Relaxed structures from a DFT study of SiClI adsorbed on Si-terminated hexagonal MoSi2(10-11)

They can include metastable forms and reference structures, such as a clean host or a free molecule. Learned potentials proposed many of the starting structures, and made any amorphous part.

A slab (ClIMo18Si43), relaxed in rev-vdW-DF2 with the first 27 atoms held:
63
Lattice="10.3614 0 0 -1.1248 10.3002 0 0 0 22.5" pbc="T T F"
Si 4.466 0.665 6
Si 9.451 2.389 6.018
Si 7.545 4.098 6
Si 2.169 5.822 6.018
Si 0.262 7.532 6
Si 5.248 9.255 6.018
Si 1.502 1.751 6.596
Si 4.58 5.184 6.596
Si 7.659 8.617 6.596
Si 7.383 1.099 7.139
Mo 5.476 2.832 7.148
Si 0.1 4.532 7.139
Mo 8.555 6.265 7.148
Si 3.179 7.965 7.139
Mo 1.273 9.699 7.148
Mo 9.818 0.487 7.717
Mo 2.536 3.92 7.717
Mo 5.614 7.354 7.717
Si 3.408 1.566 8.296
Mo 8.417 3.292 8.287
Si 6.487 4.999 8.296
Mo 1.134 6.726 8.287
Si -0.796 8.433 8.296
Mo 4.213 10.159 8.287
Si 0.491 2.657 8.839
Si 3.57 6.09 8.839
Si 6.649 9.524 8.839
Si 1.385 0.372 9.371
Si 6.374 2.103 9.426
Si 4.471 3.8 9.362
Si 9.437 5.532 9.413
Si 7.537 7.241 9.374
Si 2.159 8.976 9.419
Si 1.472 4.912 10.037
Si 8.773 1.471 10.076
Si 4.565 8.343 10.083
Mo 2.337 2.562 10.484
Mo 5.432 5.97 10.531
Mo 8.498 9.419 10.473
Si 4.265 0.819 10.564
Si 0.065 7.707 10.588
Si 7.335 4.285 10.695
Mo 9.802 3.629 11.106
Mo 2.481 7.072 11.122
Mo 6.704 0.181 11.203
Mo 5.204 3.009 11.58
Mo 8.414 6.514 11.643
Mo 1.05 9.93 11.606
Si 0.299 1.292 11.85
Si 3.309 4.723 11.82
Si 6.463 8.107 11.851
Si 0.441 5.808 12.205
Si 3.431 9.293 12.246
Si 7.601 2.37 12.271
Si 8.792 -0.001 12.818
Si 3.189 1.711 12.823
Si 1.462 3.465 12.848
Si 4.414 6.955 12.8
Si 9.409 8.646 12.831
Si 5.519 4.915 13.098
Si 7.627 5.712 13.861
I 8.322 3.286 14.813
Cl 7.574 6.728 15.681

A slab (ClIMo18Si43), relaxed in rev-vdW-DF2 with the first 27 atoms held:
63
Lattice="10.3614 0 0 -1.1248 10.3002 0 0 0 22.5" pbc="T T F"
Si 4.466 0.665 6
Si 9.451 2.389 6.018
Si 7.545 4.098 6
Si 2.169 5.822 6.018
Si 0.262 7.532 6
Si 5.248 9.255 6.018
Si 1.502 1.751 6.596
Si 4.58 5.184 6.596
Si 7.659 8.617 6.596
Si 7.383 1.099 7.139
Mo 5.476 2.832 7.148
Si 0.1 4.532 7.139
Mo 8.555 6.265 7.148
Si 3.179 7.965 7.139
Mo 1.273 9.699 7.148
Mo 9.818 0.487 7.717
Mo 2.536 3.92 7.717
Mo 5.614 7.354 7.717
Si 3.408 1.566 8.296
Mo 8.417 3.292 8.287
Si 6.487 4.999 8.296
Mo 1.134 6.726 8.287
Si -0.796 8.433 8.296
Mo 4.213 10.159 8.287
Si 0.491 2.657 8.839
Si 3.57 6.09 8.839
Si 6.649 9.524 8.839
Si 1.38 0.374 9.374
Si 6.363 2.109 9.419
Si 4.464 3.806 9.371
Si 9.453 5.537 9.426
Si 7.55 7.233 9.362
Si 2.155 8.965 9.413
Si 4.551 8.345 10.037
Si 8.769 1.476 10.084
Si 1.49 4.904 10.077
Mo 2.34 2.553 10.473
Mo 5.416 5.995 10.484
Mo 8.511 9.404 10.531
Si 4.269 0.84 10.588
Si 7.344 4.252 10.564
Si 0.052 7.718 10.696
Mo 6.686 0.205 11.123
Mo 2.519 7.063 11.107
Mo 9.783 3.614 11.203
Mo 5.254 3.063 11.606
Mo 8.283 6.443 11.58
Mo 1.133 9.947 11.643
Si 6.389 8.156 11.82
Si 0.306 1.24 11.852
Si 3.378 4.726 11.851
Si 7.635 2.427 12.246
Si 3.522 9.24 12.205
Si 0.317 5.802 12.27
Si 8.619 0.089 12.8
Si 3.251 1.78 12.831
Si 1.511 3.434 12.819
Si 6.268 5.144 12.824
Si 4.54 6.898 12.849
Si 8.602 8.349 13.096
Si 0.349 9.147 13.86
I 1.038 6.718 14.809
Cl 0.298 10.157 15.685

A slab (ClIMo18Si43), relaxed in rev-vdW-DF2 with the first 27 atoms held:
63
Lattice="10.3614 0 0 -1.1248 10.3002 0 0 0 22.5" pbc="T T F"
Si 4.466 0.665 6
Si 9.451 2.389 6.018
Si 7.545 4.098 6
Si 2.169 5.822 6.018
Si 0.262 7.532 6
Si 5.248 9.255 6.018
Si 1.502 1.751 6.596
Si 4.58 5.184 6.596
Si 7.659 8.617 6.596
Si 7.383 1.099 7.139
Mo 5.476 2.832 7.148
Si 0.1 4.532 7.139
Mo 8.555 6.265 7.148
Si 3.179 7.965 7.139
Mo 1.273 9.699 7.148
Mo 9.818 0.487 7.717
Mo 2.536 3.92 7.717
Mo 5.614 7.354 7.717
Si 3.408 1.566 8.296
Mo 8.417 3.292 8.287
Si 6.487 4.999 8.296
Mo 1.134 6.726 8.287
Si -0.796 8.433 8.296
Mo 4.213 10.159 8.287
Si 0.491 2.657 8.839
Si 3.57 6.09 8.839
Si 6.649 9.524 8.839
Si 1.388 0.373 9.372
Si 6.37 2.103 9.418
Si 4.472 3.803 9.373
Si 9.444 5.527 9.422
Si 7.541 7.252 9.362
Si 2.155 8.97 9.425
Si 8.767 1.478 10.079
Si 1.482 4.913 10.059
Si 4.559 8.338 10.079
Mo 2.341 2.562 10.483
Mo 5.446 5.979 10.516
Mo 8.501 9.427 10.47
Si 4.262 0.822 10.572
Si 7.339 4.284 10.64
Si 0.06 7.707 10.599
Mo 9.778 3.625 11.14
Mo 2.489 7.058 11.143
Mo 6.696 0.188 11.174
Mo 5.231 3.011 11.603
Mo 1.051 9.928 11.609
Mo 8.371 6.527 11.651
Si 0.313 1.29 11.847
Si 3.343 4.705 11.849
Si 6.454 8.147 11.837
Si 7.649 2.371 12.212
Si 0.414 5.803 12.215
Si 3.439 9.284 12.243
Si 8.766 0.034 12.821
Si 3.194 1.728 12.825
Si 4.462 6.948 12.8
Si 9.389 8.675 12.837
Si 1.46 3.466 12.859
Si 5.755 4.977 13.024
Si 7.78 5.882 14
Cl 8.704 4.314 15.058
I 7.144 7.448 15.836

A slab (ClIMo18Si43), relaxed in rev-vdW-DF2 with the first 27 atoms held:
63
Lattice="10.3614 0 0 -1.1248 10.3002 0 0 0 22.5" pbc="T T F"
Si 4.466 0.665 6
Si 9.451 2.389 6.018
Si 7.545 4.098 6
Si 2.169 5.822 6.018
Si 0.262 7.532 6
Si 5.248 9.255 6.018
Si 1.502 1.751 6.596
Si 4.58 5.184 6.596
Si 7.659 8.617 6.596
Si 7.383 1.099 7.139
Mo 5.476 2.832 7.148
Si 0.1 4.532 7.139
Mo 8.555 6.265 7.148
Si 3.179 7.965 7.139
Mo 1.273 9.699 7.148
Mo 9.818 0.487 7.717
Mo 2.536 3.92 7.717
Mo 5.614 7.354 7.717
Si 3.408 1.566 8.296
Mo 8.417 3.292 8.287
Si 6.487 4.999 8.296
Mo 1.134 6.726 8.287
Si -0.796 8.433 8.296
Mo 4.213 10.159 8.287
Si 0.491 2.657 8.839
Si 3.57 6.09 8.839
Si 6.649 9.524 8.839
Si 1.391 0.372 9.376
Si 6.369 2.094 9.423
Si 4.472 3.805 9.368
Si 9.442 5.527 9.443
Si 7.54 7.231 9.371
Si 2.169 8.972 9.427
Si 8.792 1.47 10.076
Si 1.495 4.91 10.073
Si 4.58 8.345 10.076
Mo 2.32 2.557 10.496
Mo 5.454 5.987 10.48
Mo 8.503 9.406 10.479
Si 4.271 0.836 10.573
Si 7.33 4.231 10.581
Si 0.08 7.72 10.561
Mo 6.71 0.183 11.167
Mo 2.537 7.063 11.172
Mo 9.768 3.641 11.269
Mo 5.245 3.044 11.59
Mo 1.055 9.914 11.611
Mo 8.375 6.472 11.65
Si 3.361 4.684 11.849
Si 6.498 8.151 11.837
Si 0.299 1.268 11.875
Si 0.497 5.939 12.202
Si 3.452 9.312 12.234
Si 7.611 2.294 12.306
Si 3.242 1.71 12.827
Si 6.095 5.085 12.841
Si 4.616 6.951 12.834
Si 9.379 8.606 12.839
Si 7.654 10.296 12.833
Si 1.515 3.443 12.896
Si 8.844 4.698 13.406
I 7.681 2.691 15.016
Cl -0.466 5.385 15.124

A slab (ClIMo18Si43), relaxed in rev-vdW-DF2 with the first 27 atoms held:
63
Lattice="10.3614 0 0 -1.1248 10.3002 0 0 0 22.5" pbc="T T F"
Si 4.466 0.665 6
Si 9.451 2.389 6.018
Si 7.545 4.098 6
Si 2.169 5.822 6.018
Si 0.262 7.532 6
Si 5.248 9.255 6.018
Si 1.502 1.751 6.596
Si 4.58 5.184 6.596
Si 7.659 8.617 6.596
Si 7.383 1.099 7.139
Mo 5.476 2.832 7.148
Si 0.1 4.532 7.139
Mo 8.555 6.265 7.148
Si 3.179 7.965 7.139
Mo 1.273 9.699 7.148
Mo 9.818 0.487 7.717
Mo 2.536 3.92 7.717
Mo 5.614 7.354 7.717
Si 3.408 1.566 8.296
Mo 8.417 3.292 8.287
Si 6.487 4.999 8.296
Mo 1.134 6.726 8.287
Si -0.796 8.433 8.296
Mo 4.213 10.159 8.287
Si 0.491 2.657 8.839
Si 3.57 6.09 8.839
Si 6.649 9.524 8.839
Si 1.387 0.37 9.381
Si 6.378 2.089 9.422
Si 4.492 3.797 9.352
Si 9.408 5.535 9.424
Si 7.545 7.239 9.384
Si 2.155 8.984 9.412
Si 1.424 4.91 10.016
Si 8.779 1.469 10.05
Si 4.555 8.328 10.067
Mo 2.364 2.581 10.489
Mo 5.421 5.979 10.512
Mo 8.507 9.421 10.482
Si 4.291 0.817 10.597
Si 0.045 7.701 10.582
Si 7.324 4.275 10.693
Mo 2.465 7.09 11.099
Mo 6.719 0.155 11.174
Mo 9.806 3.608 11.151
Mo 5.225 2.986 11.645
Si 3.356 4.744 11.578
Mo 8.4 6.502 11.645
Mo 1.07 9.925 11.618
Si 0.29 1.253 11.838
Si 6.428 8.073 11.793
Si 7.726 2.333 12.232
Si 0.443 5.812 12.204
Si 3.484 9.215 12.256
Si 3.172 1.69 12.818
Si 1.526 3.49 12.822
Si 4.366 6.796 12.801
Si -0.941 8.653 12.822
Si 7.621 10.27 12.848
Si 4.142 4.452 13.782
Si 6.342 3.475 13.91
I 7.682 5.66 14.308
Cl 6.505 2.344 15.646
